Relaxed surfaces of TaNb (Pm-3m)

Miller indices refer to the conventional cell with roughly a = 3.3 Å. A slab's termination, or an adsorbate's site, needn't be the most stable one. Unless it was free, the lattice is the bulk crystal's, which may come from another functional.

A (110) slab (7 Nb and 7 Ta atoms), relaxed in r2SCAN:
14
Lattice="3.3048 0 0 0 4.6737 0 0 0 28.9212" pbc="T T F"
Nb 1.652 2.337 7.536
Ta 0 0 7.606
Nb 1.652 0 9.808
Ta 0 2.337 9.787
Ta 0 0 12.127
Nb 1.652 2.337 12.137
Nb 1.652 0 14.461
Ta 0 2.337 14.461
Ta 0 0 16.794
Nb 1.652 2.337 16.785
Nb 1.652 0 19.113
Ta 0 2.337 19.134
Ta 0 0 21.316
Nb 1.652 2.337 21.385

A (210) slab (11 Nb and 11 Ta atoms), relaxed in r2SCAN with the first 10 atoms held:
22
Lattice="3.3048 0 0 0 7.3898 0 0 0 30.4186" pbc="T T F"
Nb 1.652 5.173 11.884
Ta 0 0 12.623
Nb 1.652 2.217 13.362
Ta 0 4.434 14.101
Nb 1.652 6.651 14.84
Ta 0 1.478 15.579
Nb 1.652 3.695 16.318
Ta 0 5.912 17.057
Nb 1.652 0.739 17.796
Ta 0 2.956 18.535
Nb 1.652 6.657 7.707
Ta 0 1.409 8.264
Nb 1.652 3.615 8.887
Ta 0 5.902 9.682
Nb 1.652 0.752 10.406
Ta 0 2.961 11.115
Nb 1.652 5.176 19.269
Ta 0 7.357 20.028
Nb 1.652 2.22 20.747
Ta 0 4.492 21.455
Nb 1.652 6.64 22.221
Ta 0 1.413 22.651

A (100) slab (5 Nb and 5 Ta atoms), relaxed in r2SCAN with the first 4 atoms held:
10
Lattice="3.3048 0 0 0 3.3048 0 0 0 29.7717" pbc="T T F"
Nb 1.652 1.652 12.407
Ta 0 0 14.06
Nb 1.652 1.652 15.712
Ta 0 0 17.364
Ta 0 0 7.663
Nb 1.652 1.652 9.068
Ta 0 0 10.714
Nb 1.652 1.652 19.064
Ta 0 0 20.702
Nb 1.652 1.652 22.179

A (211) slab (12 Nb and 12 Ta atoms), relaxed in r2SCAN:
24
Lattice="4.6737 0 0 0 5.7241 0 0 0 29.7411" pbc="T T F"
Nb 0 2.699 7.557
Ta 0 5.586 7.729
Nb 2.337 0.996 8.786
Ta 2.337 3.819 8.799
Ta 0 1.886 10.121
Nb 0 4.746 10.166
Nb 2.337 2.848 11.507
Ta 2.337 5.719 11.521
Nb 0 0.965 12.85
Ta 0 3.83 12.832
Ta 2.337 1.923 14.19
Nb 2.337 4.782 14.186
Nb 0 2.851 15.555
Ta 0 5.709 15.551
Nb 2.337 0.943 16.891
Ta 2.337 3.802 16.909
Ta 0 1.913 18.22
Nb 0 4.784 18.234
Ta 2.337 0.022 19.62
Nb 2.337 2.886 19.575
Ta 0 3.813 20.942
Nb 0 0.912 20.955
Ta 2.337 2.046 22.012
Nb 2.337 4.933 22.184
